Relaxed structures: amorphous Hf77Al23 oxynitride with 18% N

A learned potential made each cell by melting and quenching, and DFT then relaxed it at 0 K.

A cell of the glass, with its volume free (Al8Hf29N12O52), relaxed in r2SCAN+rVV10:
101
Lattice="10.8091 0 0 0 10.8091 0 0 0 10.8091" pbc="T T T"
O 2.703 2.723 0.241
Hf 3.987 4.241 0.156
Hf 9.247 4.509 0.235
Hf 0.842 2.137 0.271
O 6.746 8.412 0.347
O 8.353 0.9 0.436
Hf 8.697 7.58 0.608
O 2.565 5.646 0.688
O 7.669 5.799 0.912
O 1.113 8.198 1.04
O 7.74 3.29 1.127
O 5.248 2.937 1.374
Hf 2.434 9.742 1.432
N 10.367 6.045 1.508
O 1.126 0.704 1.641
N 10.376 3.105 1.615
Hf 5.601 9.607 1.644
O 4.843 5.43 1.747
N 4.006 8.348 1.659
O 4.051 0.11 1.984
Hf 6.551 4.681 2.142
O 9.025 8.387 2.348
Hf 8.6 1.757 2.39
Hf 3.286 6.557 2.521
N 6.728 0.738 2.64
Hf 0.114 7.964 2.81
O 2.561 4.406 2.903
Hf 0.523 4.747 2.873
Hf 4.796 1.673 2.97
O 1.616 9.751 3.407
O 6.28 9.025 3.53
Hf 0.928 1.099 3.619
N 1.44 6.635 3.579
O 9.749 0.831 3.672
O 2.893 1.673 3.775
O 6.815 5.674 3.84
O 8.075 3.148 3.971
O 4.974 3.447 4.059
O 4.228 6.807 4.335
Al 6.683 10.636 4.256
O 0.727 3.036 4.392
O 10.195 5.253 4.475
Hf 2.879 3.559 4.692
O 5.274 0.734 4.845
Hf 6.147 7.447 4.801
N 10.686 8.499 4.91
Hf 6.596 4.121 5.236
Hf 1.594 9.342 5.41
Hf 9.648 3.486 5.497
O 1.07 0.463 5.647
Hf 0.66 6.295 5.72
O 7.859 7.401 5.844
O 7.479 10.241 5.795
N 2.306 5.066 5.9
Al 3.667 6.3 6.01
Hf 9.126 8.875 6.12
O 5.338 5.408 6.192
O 2.396 7.678 6.238
O 5.338 8.52 6.253
Al 5.056 1.54 6.386
O 3.694 2.625 6.419
N 8.1 4.437 6.497
O 6.358 2.65 6.747
O 10.538 4.904 7.033
N 9.64 2.166 7.107
Al 6.234 9.778 7.063
N 10.109 7.452 7.232
O 5.087 0.238 7.535
Hf 0.592 0.893 7.617
Al 7.953 2.831 7.746
O 1.104 2.889 7.749
O 1.576 9.539 7.665
O 9.83 10.143 7.741
Hf 8.774 5.927 7.849
O 3.984 6.651 7.771
Al 2.797 2.965 7.89
Al 2.838 8.027 8.036
Hf 5.247 5.098 8.304
O 2.657 1.25 8.386
Al 10.471 3.663 8.354
O 6.872 6.46 8.412
O 7.127 9.335 8.518
Hf 10.723 8.446 8.821
O 7.404 1.506 8.89
O 3.47 4.202 8.877
O 4.172 8.894 8.924
N 8.745 4.026 9.071
O 1.624 7.397 9.165
Hf 3.919 0.04 9.313
Hf 8.748 0.082 9.422
Hf 5.826 7.818 9.466
O 10.632 1.09 9.593
O 5.717 3.537 9.712
N 9.739 6.627 9.78
O 0.406 4.201 10.038
O 4.966 6.09 10.05
O 9.423 9.208 10.28
O 2.388 10.341 10.39
O 5.454 0.29 10.629
Hf 6.585 2.002 10.713
Hf 0.885 6.225 10.666

A cell of the glass, with its volume free (Al9Hf28N11O53), relaxed in r2SCAN+rVV10:
101
Lattice="10.6915 0 0 0 10.6915 0 0 0 10.6915" pbc="T T T"
O 2.348 9.366 0.045
N 5.604 9.482 0.079
O 3.885 0.921 0.227
O 1.112 2.153 0.329
O 10.305 4.411 0.509
Hf 5.609 5.122 0.731
Al 9.178 0.232 0.789
O 6.296 1.429 0.835
N 1.824 6.03 0.761
O 8.948 6.67 0.945
Hf 7.402 8.306 0.854
Hf 2.081 0.524 0.997
Hf 2.975 7.79 1.197
Hf 2.117 3.798 1.301
O 4.016 4.189 1.289
O 7.132 4.019 1.415
O 0.123 10.626 1.473
O 6.395 6.716 1.705
Hf 5.151 0.037 1.753
Al 7.463 2.324 1.914
Hf 8.9 4.982 2.161
O 8.248 0.667 2.33
O 2.408 2.016 2.4
O 9.208 2.97 2.44
O 1.317 8.108 2.42
O 8.884 8.867 2.395
O 3.201 10.16 2.498
O 6.396 9.31 2.585
N 3.968 7.534 2.894
Hf 10.655 9.466 3.18
O 1.895 4.424 3.343
O 4.812 1.215 3.452
Hf 1.33 6.374 3.485
N 10.189 5.553 3.624
Hf 5.873 7.058 3.629
Al 7.854 9.768 3.639
O 7.133 2.498 3.821
O 7.614 5.552 3.768
Hf 2.828 1.159 4.161
Hf 9.224 1.847 4.171
Hf 3.297 8.773 4.378
O 0.532 2.01 4.49
O 1.558 10.168 4.508
N 5.124 5.45 4.622
O 10.622 7.941 4.563
O 7.54 8.08 4.553
N 9.487 10.537 4.566
Al 6.019 1.348 4.678
Al 1.409 3.525 4.817
Hf 9.015 6.638 4.981
O 6.821 10.53 5.009
Hf 6.661 4.266 5.233
N 2.408 7.097 5.251
O 5.005 8.173 5.289
O 2.873 2.703 5.42
O 3.865 10.644 5.573
O 5.817 2.43 5.967
Al 0.879 7.661 6.071
O 8.897 2.366 6.15
Hf 0.079 0.143 6.29
O 8.221 5.3 6.329
O 0.818 3.994 6.394
Hf 4.33 6.104 6.361
O 10.475 6.403 6.448
Hf 6.646 8.962 6.372
O 8.36 8.157 6.955
N 5.799 4.693 7.056
Al 3.437 0.527 7.18
O 1.717 1.068 7.239
N 0.643 9.058 7.189
O 5.773 7.248 7.44
O 3.16 4.847 7.519
Al 5.482 2.991 7.603
Hf 10.032 4.86 7.626
N 9.445 0.134 7.842
Hf 2.074 3.097 7.786
O 4.016 2.047 7.989
O 6.322 9.818 8.149
Hf 8.595 1.972 8.152
Hf 7.137 5.712 8.36
O 3.155 7.409 8.369
O 6.591 1.894 8.529
Hf 9.407 8.912 8.504
N 3.791 10.043 8.519
O 10.686 2.967 8.589
O 8.358 4.004 8.551
Hf 2.022 8.989 8.743
O 0.901 5.565 8.839
O 9.174 6.391 8.846
Hf 5.106 8.266 9.159
Hf 5.355 0.542 9.532
O 5.792 4.73 9.549
Hf 2.84 5.595 9.472
O 0.274 8.266 9.728
O 2.547 3.667 9.751
O 6.87 7.303 9.77
O 9.077 1.675 10.401
Al 10.37 2.865 10.36
Hf 10.545 6.402 10.441
O 8.63 9.575 10.425
O 4.267 6.793 10.554

A cell of the glass, with its volume free (Al8Hf29N12O52), relaxed in r2SCAN+rVV10:
101
Lattice="10.6975 0 0 0 10.6975 0 0 0 10.6975" pbc="T T T"
Hf 9.101 2.806 0.047
O 4.83 9.942 0.026
O 0.27 1.858 0.249
O 4.535 4.738 0.2
O 7.529 9.213 0.221
N 1.692 4.495 0.367
Hf 9.462 8.097 0.373
Al 3.775 8.662 0.593
Al 3.077 5.69 0.691
O 0.397 6.905 0.823
Hf 6.463 0.18 0.88
Hf 6.623 5.402 0.86
N 10.277 9.958 0.879
O 8.196 1.247 1.023
O 2.741 1.679 1.107
Al 1.396 2.84 1.15
Hf 4.568 2.831 1.211
N 8.205 6.576 1.225
O 2.245 9.453 1.184
O 9.765 4.089 1.487
Al 0.511 5.285 1.695
O 6.407 3.473 1.796
O 4.999 1.014 2.084
O 2.625 6.395 2.222
O 4.431 8.851 2.26
Hf 9.116 10.636 2.432
Hf 3.147 0.153 2.523
Hf 1.05 8.053 2.563
O 1.152 3.703 2.724
O 5.669 5.964 2.711
O 9.676 8.378 2.671
O 7.14 10.196 2.689
N 4.044 3.736 3.023
Hf 8.596 6.629 3.144
O 9.837 1.711 3.195
N 10.618 5.943 3.423
O 1.425 9.853 3.615
O 2.074 1.409 3.65
Hf 9.976 3.824 3.732
Hf 6.077 3.962 3.735
Hf 5.754 9.031 3.745
O 8.066 4.659 3.783
Hf 3.768 6.269 3.969
O 7.455 7.928 4.167
Hf 2.535 3.256 4.285
N 1.97 7.532 4.306
O 4.179 10.508 4.319
O 9.434 10.198 4.511
Hf 0.314 0.808 4.708
O 6.272 2.268 4.743
N 4.531 7.917 5.007
O 0.513 2.826 5.121
N 2.547 5.125 5.334
Hf 2.686 9.16 5.346
O 5.341 5.076 5.363
Hf 0.78 6.383 5.495
O 6.511 9.914 5.599
O 9.991 4.866 5.721
Hf 8.416 8.956 5.7
Hf 5.11 1.083 5.754
O 1.522 0.029 6.132
N 3.468 2.396 6.08
O 9.983 7.713 6.208
O 9.717 1.471 6.488
O 7.222 7.399 6.727
Hf 5.434 8.459 6.823
Hf 6.48 5.47 6.925
O 2.122 7.924 6.85
O 4.09 10.081 6.938
Hf 9.867 3.417 7.05
Hf 3.424 4.301 7.024
O 7.788 3.921 7.221
Hf 1.944 1.554 7.46
O 5.785 1.286 7.636
N 1.359 3.509 7.625
O 9.007 9.626 7.569
O 4.863 6.755 7.651
Al 9.426 0.566 7.991
Al 9.897 7.992 8.052
N 5.257 4.331 8.188
O 0.363 6.519 8.276
O 0.387 0.671 8.593
O 2.812 5.566 8.564
O 6.037 9.239 8.601
Hf 6.628 2.832 8.696
Hf 2.077 7.763 8.813
Hf 4.538 0.098 8.918
O 8.445 1.683 8.943
O 3.132 1.527 8.969
O 9.877 3.907 9.087
Hf 0.967 4.791 9.151
O 8.63 7.563 9.215
Al 4.592 5.915 9.259
O 2.732 9.639 9.272
O 0.302 8.745 9.359
Al 6.993 8.15 9.602
O 6.141 6.628 9.97
O 5.655 1.673 10.236
O 7.428 3.933 10.239
N 3.462 7.157 10.336
Hf 1.022 10.59 10.362

A cell of the glass, with its volume free (Al8Hf29N12O52), relaxed in r2SCAN+rVV10:
101
Lattice="10.7664 0 0 0 10.7664 0 0 0 10.7664" pbc="T T T"
O 8.284 0.056 0.236
O 6.657 5.57 0.199
O 0.872 3.974 0.372
O 2.698 6.194 0.537
Hf 1.521 8.143 0.535
O 1.821 10.399 0.591
Hf 9.031 7.214 0.704
O 5.763 9.816 0.723
O 4.398 1.391 0.771
Hf 4.786 5.912 0.791
Al 3.95 10.359 0.758
O 9.069 2.813 1.01
Al 0.28 2.387 1.089
O 3.476 8.558 1.081
Hf 7.289 3.998 1.301
N 5.151 3.885 1.441
O 0.181 6.711 1.354
Al 7.353 10.16 1.532
O 1.968 2.068 1.909
Hf 1.42 5.23 1.87
O 8.371 5.725 2.057
O 7.974 8.538 2.086
Hf 3.932 2.526 2.415
O 5.281 7.012 2.421
O 0.931 8.871 2.488
Al 8.852 1.895 2.552
O 3.519 10.499 2.646
Hf 1.397 0.055 2.678
N 10.579 1.441 2.73
N 7.803 0.434 3.029
O 10.74 4.319 3.036
Hf 3.742 8.288 3.066
N 2.788 4.108 3.217
N 7.789 3.26 3.326
O 2.266 6.723 3.298
Hf 6.825 7.924 3.634
Hf 8.883 5.151 3.949
O 5.341 9.272 3.913
O 4.932 1.711 3.959
Hf 1.065 2.858 3.961
Hf 0.87 8.003 4.34
Al 8.985 10.377 4.308
O 2.177 1.101 4.361
Hf 6.862 1.764 4.5
O 10.731 9.967 4.679
N 7.328 6.308 4.845
N 10.153 6.656 4.843
N 2.608 9.138 4.81
Hf 3.133 5.242 4.868
O 4.405 6.981 4.915
Hf 4.093 10.702 4.869
N 7.912 9.081 5.058
O 8.515 0.84 5.543
O 0.013 1.955 5.513
O 1.599 4.143 5.569
O 9.534 4.265 5.657
O 4.72 4.347 5.888
O 1.87 6.797 5.915
O 5.908 0.452 6.049
Al 3.363 7.958 6.137
Hf 1.224 0.483 6.222
O 7.196 2.927 6.179
Hf 8.685 7.53 6.157
Hf 5.835 6.225 6.357
O 3.192 0.806 6.584
Hf 0.287 5.357 6.587
Hf 9.22 2.546 6.673
O 4.351 9.322 6.68
Hf 7.617 10.263 6.985
Al 5.756 3.429 7.064
O 4.045 6.774 7.349
N 7.065 7.426 7.429
O 9.279 9.258 7.368
O 10.132 6.833 7.591
O 1.041 1.747 7.801
Hf 4.646 0.153 7.869
O 6.372 4.87 7.879
O 1.048 10.027 7.899
O 10.124 3.803 8.018
O 8.445 1.18 8.075
O 5.188 2.203 8.197
O 1.707 5.073 8.235
Hf 10.735 8.438 8.629
O 6.333 10.008 8.614
Hf 3.111 6.337 9.025
Hf 1.014 3.363 9.135
Hf 7.257 6.287 9.149
N 1.806 7.855 9.295
Hf 1.7 0.521 9.469
O 2.761 2.3 9.598
O 3.739 10.473 9.601
O 4.192 4.72 9.8
O 9.035 5.95 9.947
O 5.069 7.305 9.881
Hf 8.693 1.611 10.04
Al 6.039 8.856 9.989
Hf 4.788 2.844 10.15
N 0.049 1.606 10.193
O 7.578 8.05 10.219
O 6.929 2.776 10.374
O 10.315 8.648 10.554
